Relaxed structures from a DFT study of these cases:
- an O vacancy near the interface of amorphous HfO2 on amorphous InGaZn4O7
- an O vacancy with added NH near the interface of amorphous HfO2 on amorphous InGaZn4O7

They can include metastable forms and reference structures, such as a clean host or a free molecule. Learned potentials proposed many of the starting structures, and made any amorphous part.

A periodic cell (Ga11HHf40In11NO156Zn44, charge +2), relaxed in r2SCAN:
264
Lattice="11 0 0 0 11 0 0 0 26.5684" pbc="T T T"
O 4.441 8.644 0.049
O 2.999 6.401 0.547
O 0.009 7.066 0.623
In 1.445 2.566 0.889
O 6.784 9.009 0.92
O 9.745 9.472 0.979
Zn 0.13 10.822 1.115
Zn 7.343 7.162 1.205
O 6.19 5.59 1.288
Zn 2.866 8.365 1.303
O 1.907 10.012 1.253
O 1.261 4.536 1.435
O 5.187 0.027 1.529
Zn 5.91 1.851 1.458
In 7.996 10.54 1.61
Zn 4.398 5.955 1.915
O 10.827 1.592 2.048
Zn 3.322 0.079 2.116
Zn 10.187 7.876 2.26
O 7.765 1.46 2.359
O 2.6 1.858 2.496
Zn 5.527 9.177 2.494
O 5.338 3.325 2.556
O 8.874 4.139 2.707
Zn 6.901 4.402 2.705
Ga 9.269 2.377 2.816
O 8.416 7.262 2.845
O 4.218 7.815 2.752
Zn 1.437 5.191 3.199
O 3.423 5.455 3.59
O 7.038 9.95 3.591
Zn 0.962 1.848 3.746
O 0.08 6.493 3.698
In 3.705 3.231 3.753
O 10.268 9.161 3.96
O 3.976 10.544 3.967
In 9.012 5.702 4.178
Zn 5.771 0.224 4.38
O 1.687 3.548 4.434
O 9.94 1.868 4.538
Ga 3.663 7.122 4.47
Zn 8.191 8.686 4.491
O 7.048 4.888 4.633
O 2.183 8.342 4.556
Zn 10.122 10.932 4.73
Ga 0.403 7.929 4.819
O 5.012 2.048 5.012
O 1.263 0.295 5.094
Ga 2.727 10.028 5.152
Zn 6.347 3.353 5.476
O 8.238 7.194 5.721
O 5.026 7.4 5.667
Zn 0.98 4.656 5.934
O 9.989 4.936 5.919
Zn 9.523 3.037 6.132
Zn 6.492 6.15 6.11
O 8.865 10.403 6.114
O 2.26 6.049 6.329
O 5.986 10.823 6.392
O 0.054 7.917 6.612
Ga 1.161 1.318 6.662
O 7.73 2.417 6.745
Zn 4.66 1.284 6.751
Zn 5.33 8.965 6.773
O 0.411 2.948 6.942
O 5.335 4.502 6.867
O 3.279 9.492 6.865
Ga 7.654 0.504 6.951
O 2.843 1.118 7.406
Zn 3.671 5.267 7.365
In 9.423 6.542 7.383
Zn 10.138 9.543 7.353
Zn 1.949 7.607 7.555
O 0.138 0.219 7.74
O 7.571 5.546 8.044
In 6.561 3.67 8.429
O 6.307 8.319 8.408
Ga 2.634 10.415 8.442
O 5.241 2.011 8.476
Zn 0.59 3.843 8.73
O 7.723 0.269 8.767
O 2.574 4.078 8.837
O 10.626 5.525 8.815
O 3.525 6.875 8.787
O 9.362 8.369 8.75
O 1.5 9.003 8.88
Zn 3.317 2.31 9.147
Ga 0.215 0.874 9.474
Zn 4.594 8.336 9.495
O 4.183 10.229 9.576
Zn 5.707 0.57 9.662
In 6.683 6.464 9.705
O 2.029 0.741 9.829
O 10.65 2.545 9.849
In 7.661 9.339 9.797
O 5.331 4.849 10.072
In 3.286 5.471 10.304
In 10.909 8.831 10.26
Zn 8.246 1.37 10.387
O 7.35 3.12 10.427
O 10.167 10.77 10.444
Ga 10.234 5.839 10.561
O 4.144 1.938 10.991
O 8.379 6.079 10.954
O 5.963 8.035 10.975
O 0.493 7.051 11.14
O 6.876 10.965 11.106
Zn 5.587 3.289 11.395
In 3.287 10.946 11.449
O 8.83 8.806 11.496
Zn 8.367 4.25 11.709
Zn 10.758 2.568 11.833
O 10.414 4.494 11.833
O 1.664 9.642 11.881
O 2.364 4.505 11.959
O 3.72 6.864 12.019
O 9.053 1.562 12.221
Zn 2.744 2.655 12.206
Zn 2.028 7.803 12.215
Zn 9.272 10.566 12.213
Zn 8.163 7.368 12.598
Ga 5.052 8.026 12.707
O 1.063 1.538 12.815
O 4.574 9.92 12.764
Zn 6.381 10.733 12.958
Zn 0.736 5.325 13.082
O 5.116 3.895 13.195
Zn 3.696 5.262 13.254
Zn 0.861 10.591 13.349
O 6.395 6.957 13.542
O 8.149 4.078 13.63
O 3.452 1.523 13.655
O 6.55 1.541 13.761
Ga 8.265 2.224 13.804
O 9.484 6.643 13.844
O 10.154 9.802 13.814
O 1.478 7.013 13.883
Zn 6.404 4.955 14.244
O 0.724 3.681 14.28
O 7.086 9.519 14.325
Zn 10.783 7.969 14.357
O 4.253 8.223 14.657
Hf 4.939 2.204 14.805
Zn 3.955 10.175 14.843
Hf 1.614 1.912 14.885
O 9.327 1.301 14.953
O 3.286 5.423 15.076
O 1.923 10.757 15.057
N 0.159 4.55 15.289
Hf 9.222 5.342 15.377
Hf 8.74 10.232 15.36
Hf 6.446 7.798 15.591
Hf 2.637 7.23 15.71
O 4.953 0.526 15.944
O 3.1 2.805 15.877
O 5.534 3.81 15.935
O 7.224 5.9 15.86
H 0.707 4.462 16.138
O 0.721 7.999 16.147
O 8.491 8.275 16.119
O 8.345 3.664 16.185
O 0.402 1.834 16.441
O 10.304 10.013 16.594
O 7.785 0.447 16.679
Hf 3.685 4.487 16.849
O 4.893 6.753 16.769
Hf 9.231 2.03 16.983
O 2.956 8.861 17.037
Hf 1.341 10.159 17.006
O 6.03 9.075 17.095
O 9.809 6.039 17.174
Hf 6.883 4.454 17.546
O 2.462 6.021 17.517
Hf 10.082 8.036 17.487
Hf 6.054 0.072 17.709
O 2.085 0.589 18.096
O 10.376 3.524 18.122
Hf 4.467 8.064 18.25
O 7.562 2.748 18.378
O 5.018 4.337 18.407
O 10.152 0.942 18.494
Hf 0.932 2.153 18.51
O 2.474 3.624 18.517
O 0.39 9.309 18.699
O 7.724 5.767 18.837
O 4.71 9.967 18.875
O 8.784 8.624 18.979
O 5.152 1.465 19.066
O 7.474 0.173 19.233
Hf 9.704 5.107 19.241
O 0.284 6.818 19.268
Hf 1.922 5.553 19.53
Hf 9.348 10.593 19.72
O 3.002 7.503 19.78
O 5.65 7.452 19.837
Hf 4.249 3.107 19.892
Hf 7.63 7.622 20.325
Hf 7.367 2.01 20.434
O 0.34 4.53 20.432
Hf 1.117 8.57 20.385
O 0.798 1.859 20.505
O 8.845 3.682 20.502
Hf 4.407 10.979 20.522
O 2.47 10.082 20.711
O 3.158 4.536 20.815
O 9.084 6.421 20.931
O 9.13 1.195 20.991
O 5.897 3.476 20.959
O 3.356 1.606 21.121
O 10.93 10.204 21.111
O 6.163 0.554 21.439
O 8.32 9.438 21.397
Hf 10.357 2.896 21.554
Hf 4.432 7.433 21.627
O 4.797 9.474 21.793
Hf 1.643 0.579 21.895
O 2.307 6.581 21.952
O 0.044 7.868 22.133
O 6.604 7.815 22.244
O 4.955 5.667 22.401
Hf 6.625 9.991 22.644
O 7.524 2.511 22.677
Hf 9.741 6.262 22.797
O 10.909 1.156 22.93
O 1.498 3.396 22.918
Hf 6.371 4.13 22.918
Hf 3.003 4.687 22.855
Hf 9.963 9.903 22.941
O 10.069 4.304 23.078
O 1.518 9.75 23.198
O 7.81 5.643 23.253
Hf 1.617 7.704 23.543
O 4.514 3.429 23.572
O 3.735 7.925 23.552
O 8.303 10.86 23.567
O 2.348 1.03 23.85
O 8.982 8.068 23.762
O 5.718 0.645 24.289
Hf 7.085 7.234 24.302
Hf 0.623 2.405 24.52
O 6.243 9.047 24.531
Hf 7.707 1.525 24.591
O 2.477 5.807 24.565
O 0.015 6.703 24.573
Hf 4.061 1.919 24.902
O 7.253 3.664 24.948
Zn 9.193 4.021 24.918
O 10.678 9.742 24.878
O 9.573 2.077 24.953
O 5.619 6.095 25.147
Hf 1.861 10.412 25.194
Hf 3.953 7.191 25.413
O 2.018 8.367 25.468
O 2.418 2.97 25.641
O 0.026 4.092 25.677
O 3.678 0.076 25.821
Hf 9.951 8.111 25.792
O 8.237 7.08 26.002
O 0.816 0.922 26.107
Hf 5.597 10.279 26.081
O 7.336 0.445 26.328
Zn 6.011 4.419 26.277
Hf 1.153 5.659 26.298
O 5.181 2.648 26.371

A periodic cell (Ga11HHf40In11NO156Zn44, charge +3, net moment 1 μB), relaxed in r2SCAN:
264
Lattice="11 0 0 0 11 0 0 0 26.5684" pbc="T T T"
O 4.44 8.645 0.053
O 3.007 6.391 0.538
O 0.017 7.068 0.624
In 1.454 2.566 0.891
O 6.786 9.005 0.923
O 9.748 9.471 0.978
Zn 0.131 10.823 1.111
Zn 7.343 7.156 1.206
O 1.913 10.012 1.22
O 6.192 5.586 1.282
Zn 2.868 8.36 1.306
O 1.263 4.535 1.431
O 5.188 0.024 1.537
Zn 5.91 1.848 1.462
In 7.998 10.535 1.616
Zn 4.397 5.934 1.913
O 10.827 1.589 2.039
Zn 3.321 0.069 2.119
Zn 10.19 7.869 2.262
O 7.759 1.454 2.361
O 2.599 1.846 2.495
O 5.319 3.331 2.536
Zn 5.528 9.166 2.498
O 8.87 4.13 2.69
Zn 6.896 4.389 2.696
O 4.217 7.803 2.743
Ga 9.267 2.369 2.808
O 8.417 7.253 2.841
Zn 1.434 5.181 3.2
O 3.418 5.445 3.588
O 7.04 9.94 3.592
Zn 0.957 1.836 3.742
O 0.075 6.48 3.698
In 3.701 3.222 3.752
O 10.266 9.145 3.961
O 3.973 10.523 3.967
In 9.011 5.683 4.165
Zn 5.768 0.213 4.373
O 1.682 3.535 4.429
O 9.935 1.852 4.527
Ga 3.664 7.113 4.457
O 2.18 8.324 4.55
Zn 8.189 8.663 4.476
O 7.047 4.87 4.624
Zn 10.118 10.917 4.723
Ga 0.401 7.913 4.821
O 5.01 2.034 5.003
O 1.262 0.279 5.085
Ga 2.722 10.009 5.151
Zn 6.346 3.337 5.468
O 8.233 7.176 5.713
O 5.021 7.386 5.658
Zn 0.972 4.633 5.929
O 9.984 4.912 5.907
Zn 9.514 3.015 6.12
Zn 6.485 6.133 6.091
O 8.876 10.397 6.124
O 2.245 6.022 6.342
O 5.981 10.808 6.389
O 0.052 7.901 6.615
Ga 1.165 1.292 6.655
Zn 4.652 1.27 6.742
O 7.723 2.396 6.744
Zn 5.327 8.952 6.755
Ga 7.649 0.485 6.945
O 0.399 2.913 6.932
O 5.333 4.487 6.863
O 3.261 9.471 6.868
O 2.843 1.104 7.411
Zn 3.667 5.245 7.364
In 9.421 6.518 7.359
Zn 10.126 9.516 7.354
Zn 1.94 7.577 7.563
O 0.198 0.148 7.747
O 7.583 5.512 8.035
In 6.559 3.643 8.414
O 6.313 8.298 8.385
Ga 2.615 10.393 8.442
O 5.24 1.985 8.476
Zn 0.594 3.815 8.71
O 7.722 0.235 8.765
O 2.567 4.055 8.849
O 10.659 5.521 8.777
O 3.531 6.842 8.787
O 9.37 8.339 8.768
O 1.531 8.948 8.931
Zn 3.319 2.288 9.142
Ga 0.221 0.837 9.466
Zn 4.586 8.322 9.454
Zn 5.738 0.517 9.612
O 4.191 10.216 9.56
In 6.662 6.442 9.665
O 2.031 0.719 9.845
O 10.628 2.506 9.802
In 7.668 9.297 9.806
O 5.317 4.838 10.077
In 3.269 5.452 10.313
In 10.916 8.797 10.276
Zn 8.229 1.355 10.375
O 7.329 3.098 10.412
Ga 10.212 5.824 10.5
O 10.19 10.74 10.461
O 8.371 6.083 10.919
O 5.971 8.027 10.933
O 4.117 1.948 10.998
O 6.883 10.928 11.106
O 0.481 7.005 11.191
Zn 5.57 3.279 11.387
In 3.334 10.94 11.435
O 8.853 8.782 11.52
Zn 8.324 4.251 11.682
Zn 10.718 2.565 11.766
O 10.358 4.466 11.763
O 1.689 9.669 11.915
O 2.291 4.52 11.976
O 3.729 6.863 12.027
O 9.038 1.546 12.207
Zn 2.735 2.676 12.206
Zn 2.057 7.832 12.243
Zn 9.254 10.558 12.207
Zn 8.243 7.304 12.593
Ga 5.104 8.006 12.648
O 4.598 9.893 12.76
O 0.982 1.659 12.898
Zn 0.555 5.489 12.984
Zn 6.402 10.719 12.966
O 5.04 3.884 13.187
Zn 3.61 5.266 13.262
Zn 0.852 10.66 13.318
O 6.46 6.962 13.507
O 3.423 1.48 13.633
O 8.072 4.085 13.592
O 6.529 1.542 13.728
Ga 8.244 2.241 13.771
O 9.706 6.56 13.767
O 10.169 9.84 13.825
O 1.52 7.046 13.924
Zn 6.361 4.934 14.195
O 0.684 3.933 14.43
Zn 10.836 8.046 14.395
O 7.083 9.533 14.384
O 4.331 8.232 14.674
Hf 4.923 2.196 14.774
Zn 3.974 10.195 14.809
Hf 1.602 1.907 14.896
O 9.271 1.309 14.951
O 3.313 5.429 15.099
O 1.892 10.803 15.068
N 0.078 4.568 15.429
Hf 8.764 10.216 15.375
Hf 9.088 5.678 15.495
Hf 6.337 7.828 15.569
O 3.087 2.816 15.836
Hf 2.687 7.237 15.75
O 4.962 0.525 15.934
O 5.537 3.763 15.94
O 7.094 5.91 15.851
O 8.668 8.057 15.947
O 8.48 3.829 16.208
O 0.774 8.008 16.189
H 0.308 4.13 16.33
O 0.358 1.95 16.407
O 10.306 9.988 16.62
O 7.813 0.427 16.694
O 4.829 6.804 16.779
Hf 3.668 4.471 16.86
Hf 9.197 2.071 16.984
O 3.005 8.898 17.036
Hf 1.375 10.146 17.016
O 6.136 9.069 17.123
O 9.873 6.064 17.278
Hf 6.872 4.427 17.546
O 2.439 6.007 17.521
Hf 10.163 8.046 17.563
Hf 6.079 0.098 17.711
O 2.084 0.64 18.025
O 10.389 3.546 18.139
O 7.565 2.715 18.325
Hf 4.494 8.091 18.294
O 5.007 4.356 18.407
O 10.148 0.964 18.462
Hf 0.918 2.17 18.519
O 2.473 3.622 18.518
O 0.437 9.351 18.725
O 7.722 5.723 18.797
O 4.727 10.001 18.856
O 8.795 8.654 18.964
O 5.17 1.489 19.07
O 7.479 0.184 19.249
Hf 9.684 5.116 19.274
O 0.312 6.883 19.301
Hf 1.922 5.574 19.544
Hf 9.363 10.622 19.72
O 3.039 7.523 19.775
Hf 4.252 3.123 19.901
O 5.686 7.481 19.853
O 0.338 4.561 20.447
Hf 7.644 7.7 20.372
Hf 1.139 8.589 20.427
Hf 4.417 0 20.52
O 0.8 1.873 20.504
Hf 7.361 2.01 20.455
O 8.841 3.679 20.498
O 2.483 10.116 20.698
O 3.155 4.55 20.816
O 9.07 6.447 20.925
O 9.14 1.209 20.989
O 5.907 3.496 20.952
O 3.365 1.624 21.121
O 10.934 10.216 21.119
O 8.318 9.465 21.396
O 6.161 0.577 21.451
Hf 10.362 2.906 21.567
Hf 4.442 7.448 21.643
O 4.797 9.496 21.792
Hf 1.652 0.593 21.905
O 2.303 6.614 21.928
O 0.036 7.884 22.146
O 6.603 7.847 22.268
O 4.956 5.675 22.398
O 7.525 2.519 22.673
Hf 6.601 10.028 22.689
Hf 9.742 6.277 22.802
O 10.913 1.169 22.928
O 1.5 3.397 22.915
Hf 6.378 4.145 22.919
Hf 3.006 4.691 22.858
Hf 9.965 9.913 22.952
O 10.065 4.319 23.074
O 7.809 5.661 23.242
O 1.541 9.751 23.188
O 4.517 3.434 23.564
Hf 1.618 7.708 23.55
O 3.741 7.929 23.554
O 8.31 10.873 23.573
O 8.982 8.082 23.768
O 2.354 1.033 23.85
O 5.733 0.62 24.263
Hf 7.092 7.24 24.315
Hf 0.633 2.403 24.527
Hf 7.71 1.536 24.607
O 2.478 5.813 24.553
O 0.013 6.704 24.572
O 6.237 9.043 24.552
Hf 4.069 1.922 24.896
O 7.268 3.677 24.939
Zn 9.207 4.027 24.922
O 10.695 9.743 24.876
O 9.579 2.081 24.952
O 5.623 6.09 25.14
Hf 1.876 10.41 25.204
Hf 3.961 7.192 25.417
O 2.023 8.362 25.469
O 2.438 2.968 25.642
O 0.041 4.09 25.67
O 3.692 0.083 25.816
Hf 9.957 8.117 25.799
O 8.247 7.078 26.007
O 0.826 0.924 26.103
Hf 5.602 10.278 26.096
O 7.343 0.443 26.328
O 5.221 2.629 26.347
Zn 6.024 4.418 26.276
Hf 1.158 5.662 26.3

A periodic cell (Ga11HHf40In11NO156Zn44, charge +4), relaxed in HSE06:
264
Lattice="11 0 0 0 11 0 0 0 26.5684" pbc="T T T"
O 4.433 8.657 0.038
O 3.003 6.394 0.514
O 0.025 7.084 0.614
In 1.465 2.568 0.883
O 6.782 9.003 0.92
O 9.745 9.486 0.966
Zn 0.136 10.837 1.095
Zn 7.351 7.148 1.202
O 1.916 10.031 1.194
O 6.187 5.584 1.279
Zn 2.858 8.372 1.278
Zn 5.928 1.841 1.447
O 1.267 4.533 1.407
O 5.183 0.025 1.533
In 7.99 10.522 1.609
Zn 4.389 5.942 1.896
O 10.846 1.599 2.026
Zn 3.316 0.078 2.122
O 7.785 1.431 2.344
Zn 10.195 7.854 2.264
O 2.604 1.856 2.48
O 5.327 3.307 2.534
Zn 5.525 9.17 2.493
O 8.87 4.11 2.686
Zn 6.893 4.381 2.691
O 4.202 7.81 2.714
Ga 9.28 2.355 2.793
O 8.428 7.225 2.837
Zn 1.442 5.16 3.187
O 3.426 5.44 3.576
O 7.04 9.922 3.589
Zn 0.966 1.827 3.742
In 3.71 3.212 3.738
O 0.077 6.451 3.7
O 10.28 9.114 3.96
O 3.962 10.507 3.963
In 9.018 5.651 4.154
Zn 5.754 0.196 4.378
O 1.701 3.521 4.415
Ga 3.68 7.117 4.416
Zn 8.197 8.621 4.45
O 9.943 1.829 4.507
O 7.057 4.835 4.615
O 2.183 8.293 4.571
Zn 10.128 10.893 4.717
Ga 0.405 7.877 4.821
O 4.992 2.036 5.012
O 1.264 0.26 5.093
Ga 2.719 9.986 5.152
Zn 6.348 3.317 5.482
O 5.034 7.377 5.609
O 8.239 7.133 5.705
Zn 0.966 4.578 5.926
O 9.981 4.873 5.889
Zn 6.477 6.11 6.043
Zn 9.518 2.977 6.108
O 8.895 10.382 6.123
O 2.227 5.945 6.396
O 5.988 10.805 6.383
O 0.041 7.854 6.608
Ga 1.165 1.252 6.673
Zn 4.643 1.262 6.75
Zn 5.343 8.936 6.715
O 7.726 2.358 6.753
Ga 7.659 0.454 6.933
O 0.392 2.867 6.949
O 5.364 4.473 6.893
O 3.291 9.464 6.855
In 9.429 6.458 7.335
Zn 10.132 9.478 7.341
O 2.839 1.067 7.415
Zn 3.665 5.177 7.399
Zn 1.903 7.474 7.597
O 0.206 0.111 7.771
O 7.641 5.42 8.06
O 6.334 8.239 8.333
In 6.57 3.579 8.414
Ga 2.628 10.341 8.425
O 5.233 1.941 8.511
Zn 0.625 3.773 8.726
O 7.729 0.172 8.751
O 10.68 5.485 8.772
O 3.525 6.76 8.825
O 9.382 8.288 8.756
O 2.597 3.996 8.879
O 1.545 8.891 8.926
Zn 3.32 2.223 9.196
Zn 4.601 8.254 9.37
Zn 5.784 0.414 9.541
Ga 0.259 0.794 9.489
O 4.219 10.151 9.537
In 6.684 6.362 9.619
O 2.066 0.638 9.834
In 7.686 9.224 9.768
O 10.76 2.47 9.903
O 5.338 4.79 10.108
In 10.916 8.749 10.239
In 3.291 5.368 10.346
Zn 8.234 1.29 10.387
O 7.321 3.02 10.397
Ga 10.207 5.778 10.479
O 10.23 10.687 10.469
O 6.016 7.949 10.837
O 8.377 6.037 10.906
O 4.053 1.909 11.095
O 6.92 10.852 11.088
O 0.456 6.985 11.21
Zn 5.553 3.207 11.395
In 3.382 10.882 11.398
O 8.857 8.728 11.489
Zn 8.329 4.195 11.629
O 10.359 4.46 11.796
Zn 10.783 2.557 11.868
O 1.714 9.711 11.941
O 2.298 4.471 12.012
O 3.721 6.845 12.023
O 9.085 1.501 12.197
Zn 9.252 10.49 12.183
Zn 2.097 7.884 12.263
Zn 2.732 2.614 12.403
Ga 5.156 7.944 12.494
Zn 8.252 7.258 12.569
O 4.645 9.777 12.683
Zn 0.481 5.675 12.912
Zn 6.408 10.657 12.944
O 0.985 1.763 13.212
O 4.989 3.828 13.208
Zn 3.583 5.249 13.277
Zn 0.831 10.734 13.295
O 7.973 4.003 13.506
O 6.427 6.976 13.481
O 6.496 1.481 13.672
Ga 8.205 2.188 13.7
O 3.471 1.257 13.752
O 9.7 6.595 13.821
O 10.15 9.879 13.84
O 1.517 7.138 13.944
Zn 6.359 4.899 14.186
Zn 10.853 8.122 14.429
O 7.093 9.517 14.424
O 0.715 4.343 14.62
Zn 3.966 10.273 14.695
Hf 4.957 2.189 14.776
O 4.283 8.308 14.771
O 9.14 1.298 14.973
O 1.86 10.576 15.048
O 3.294 5.472 15.106
Hf 1.722 1.64 15.248
Hf 8.755 10.228 15.408
N 10.926 4.625 15.473
Hf 6.191 7.872 15.533
Hf 9.002 5.914 15.602
O 3.135 2.887 15.765
O 7.004 5.975 15.818
Hf 2.705 7.271 15.782
O 5.559 3.769 15.943
O 4.987 0.549 15.982
O 8.735 8.027 16.005
O 8.51 3.963 16.216
O 0.789 8.014 16.243
O 0.173 2.278 16.271
H 0.049 4.02 16.321
O 10.324 9.97 16.622
O 7.821 0.398 16.758
O 4.762 6.793 16.812
Hf 3.671 4.508 16.866
Hf 9.114 2.126 16.969
Hf 1.376 10.016 17.024
O 6.129 9.056 17.14
O 3.002 8.855 17.16
O 9.964 6.102 17.338
O 1.945 0.888 17.362
Hf 6.853 4.456 17.534
O 2.385 5.985 17.528
Hf 6.07 0.107 17.733
Hf 10.175 8.077 17.653
O 10.349 3.584 18.182
O 7.544 2.752 18.303
Hf 4.539 8.1 18.341
O 10.155 0.995 18.373
Hf 0.84 2.261 18.445
O 4.999 4.392 18.41
O 2.483 3.607 18.494
O 7.738 5.756 18.733
O 0.453 9.438 18.766
O 4.743 10.019 18.886
O 8.803 8.725 18.998
O 5.138 1.507 19.067
O 7.482 0.245 19.288
Hf 9.637 5.156 19.317
O 0.345 6.99 19.355
Hf 1.923 5.63 19.55
Hf 9.374 10.701 19.716
O 3.078 7.542 19.807
Hf 4.244 3.154 19.898
O 5.724 7.511 19.894
O 0.82 1.887 20.416
O 0.341 4.608 20.424
Hf 7.653 7.799 20.435
Hf 4.437 0.039 20.543
Hf 7.361 2.048 20.497
O 8.835 3.727 20.521
Hf 1.153 8.636 20.482
O 2.48 10.203 20.625
O 3.146 4.585 20.8
O 5.904 3.528 20.946
O 9.056 6.501 20.926
O 9.176 1.283 20.961
O 3.372 1.659 21.125
O 10.927 10.252 21.13
O 8.321 9.529 21.418
O 6.162 0.615 21.471
Hf 10.415 2.956 21.548
Hf 4.45 7.478 21.665
O 4.786 9.533 21.811
Hf 1.655 0.636 21.89
O 2.28 6.65 21.922
O 0.02 7.927 22.167
O 6.603 7.899 22.299
O 4.943 5.694 22.399
O 7.501 2.536 22.675
Hf 6.573 10.084 22.744
Hf 3 4.716 22.845
Hf 9.738 6.31 22.812
O 10.926 1.238 22.887
O 1.491 3.414 22.88
Hf 6.374 4.172 22.921
Hf 9.948 9.923 22.95
O 10.065 4.356 23.049
O 1.589 9.767 23.138
O 7.808 5.697 23.241
O 4.508 3.46 23.555
Hf 1.613 7.729 23.559
O 3.737 7.938 23.553
O 8.311 10.899 23.589
O 2.349 1.055 23.838
O 8.98 8.113 23.775
O 5.744 0.617 24.248
Hf 7.097 7.266 24.332
Hf 0.637 2.419 24.52
O 2.467 5.833 24.536
Hf 7.707 1.562 24.622
O 0.005 6.722 24.567
O 6.235 9.058 24.574
O 10.732 9.743 24.845
Hf 4.068 1.944 24.887
O 9.582 2.097 24.936
O 7.274 3.7 24.924
Zn 9.216 4.041 24.9
O 5.625 6.109 25.133
Hf 1.891 10.431 25.184
Hf 3.959 7.2 25.41
O 2.029 8.383 25.456
O 2.444 2.978 25.634
O 0.049 4.103 25.644
O 3.701 0.104 25.791
Hf 9.966 8.141 25.803
O 8.266 7.09 26.004
O 0.833 0.941 26.079
Hf 5.598 10.289 26.11
O 7.337 0.456 26.329
O 5.244 2.628 26.319
Zn 6.028 4.429 26.267
Hf 1.156 5.666 26.291
